Relaxed structures from a DFT study of the gas-phase addition Ta((CH3)3CN)(N(CH3)2)3 + BH3 → TaH(BH2NC(CH3)3)(N(CH3)2)3

They can include metastable forms and fragments. Learned potentials proposed many of the starting structures.

A free molecule (1 B, 10 C, 30 H, 4 N and 1 Ta atoms, singlet), relaxed in ωB97X-D3(BJ):
46
pbc="F F F"
Ta -0.277 0.751 0.422
B -1.168 -1.352 1.568
H -1.656 -2.3 2.114
H -1.452 -0.233 2.02
N -0.34 -1.307 0.474
C 0.172 -2.43 -0.326
C -1.002 -3.311 -0.775
H -1.715 -2.724 -1.375
H -0.642 -4.151 -1.389
H -1.537 -3.725 0.093
C 1.147 -3.25 0.529
H 1.991 -2.626 0.861
H 0.639 -3.643 1.423
H 1.547 -4.101 -0.044
C 0.886 -1.873 -1.56
H 0.187 -1.293 -2.18
H 1.718 -1.21 -1.276
H 1.295 -2.689 -2.176
C -2.435 2.355 -0.942
H -3.123 2.813 -0.206
H -2.948 2.339 -1.922
H -1.555 3.009 -1.026
N -2.043 1.01 -0.542
C -3.223 0.173 -0.409
H -2.947 -0.876 -0.238
H -3.872 0.5 0.428
H -3.832 0.213 -1.332
C 1.196 1.774 3.081
H 2.022 2.514 3.084
H 1.377 1.083 3.93
H 0.253 2.306 3.261
N 1.129 1.061 1.828
C 2.349 0.313 1.572
H 3.242 0.968 1.578
H 2.317 -0.173 0.583
H 2.506 -0.483 2.326
C 1.915 2.544 -0.823
H 1.731 3.535 -1.28
H 2.82 2.124 -1.304
H 2.117 2.693 0.244
N 0.765 1.673 -1.01
C 0.441 1.555 -2.425
H 0.256 2.55 -2.871
H -0.462 0.947 -2.566
H 1.272 1.089 -2.987
H -1.061 1.859 1.563

The reactants' complex (1 B, 10 C, 30 H, 4 N and 1 Ta atoms, singlet), relaxed in ωB97X-D3(BJ):
46
pbc="F F F"
Ta -0.239 0.559 0.187
C 0.045 -2.554 -2.233
H -0.906 -2.12 -2.576
H 0.869 -1.982 -2.689
H 0.103 -3.594 -2.592
C 0.136 -2.494 -0.7
C -1.048 -3.249 -0.076
H -1.997 -2.793 -0.396
H -0.997 -3.196 1.023
H -1.046 -4.31 -0.375
C 1.462 -3.115 -0.231
H 1.544 -4.167 -0.551
H 1.534 -3.08 0.867
H 2.313 -2.555 -0.649
N 0.083 -1.118 -0.28
C 1.966 1.774 2.086
H 2.236 2.001 3.132
H 1.602 2.697 1.615
H 2.866 1.439 1.548
N 0.928 0.742 2.038
C 1.387 -0.494 2.677
H 1.652 -0.304 3.732
H 2.265 -0.896 2.148
H 0.588 -1.246 2.642
C 1.983 1.184 -1.908
H 2.936 1.688 -1.654
H 1.763 1.411 -2.969
H 2.128 0.1 -1.808
N 0.908 1.62 -1.042
C 0.657 3.048 -1.135
H 1.543 3.641 -0.833
H -0.183 3.341 -0.484
H 0.39 3.345 -2.167
C -3.254 1.543 0.342
H -3.722 2.391 -0.196
H -2.958 1.899 1.338
H -4.038 0.77 0.477
N -2.116 1.027 -0.387
C -2.489 0.577 -1.719
H -1.604 0.239 -2.279
H -3.209 -0.264 -1.685
H -2.954 1.397 -2.3
B -0.483 1.209 2.499
H -0.678 1.38 3.674
H -1.239 0.295 2.073
H -0.724 2.212 1.813

An intermediate (1 B, 10 C, 30 H, 4 N and 1 Ta atoms, singlet), relaxed in ωB97X-D3(BJ):
46
pbc="F F F"
Ta -0.334 0.544 -0.235
C 1.484 -1.867 1.59
H 2.169 -1.163 1.096
H 2.081 -2.685 2.022
H 0.978 -1.336 2.412
C 0.458 -2.419 0.596
C 1.184 -3.103 -0.571
H 1.782 -3.957 -0.214
H 0.46 -3.469 -1.314
H 1.86 -2.39 -1.07
C -0.455 -3.424 1.31
H -1.175 -3.868 0.608
H 0.145 -4.233 1.757
H -1.025 -2.925 2.109
N -0.349 -1.32 0.06
C 1.36 1.679 2.027
H 1.702 2.724 2.151
H 0.371 1.581 2.497
H 2.065 1.029 2.579
N 1.297 1.315 0.62
C 2.592 1.445 -0.027
H 2.97 2.483 0.046
H 2.52 1.177 -1.091
H 3.347 0.786 0.442
C -2.878 0.947 1.445
H -3.827 1.325 1.021
H -2.873 -0.146 1.34
H -2.863 1.201 2.522
N -1.735 1.528 0.762
C -1.717 2.979 0.826
H -0.811 3.383 0.349
H -2.597 3.421 0.322
H -1.719 3.329 1.876
C 0.094 0.108 -3.24
H -0.68 0.35 -3.991
H -0.077 -0.923 -2.9
H 1.08 0.161 -3.738
N 0.035 1.028 -2.116
C 0.196 2.416 -2.51
H 1.166 2.574 -3.018
H -0.605 2.739 -3.199
H 0.175 3.079 -1.63
B -1.687 -1.559 -0.708
H -1.556 -2.229 -1.717
H -2.604 -1.926 0.004
H -2.004 -0.392 -1.1
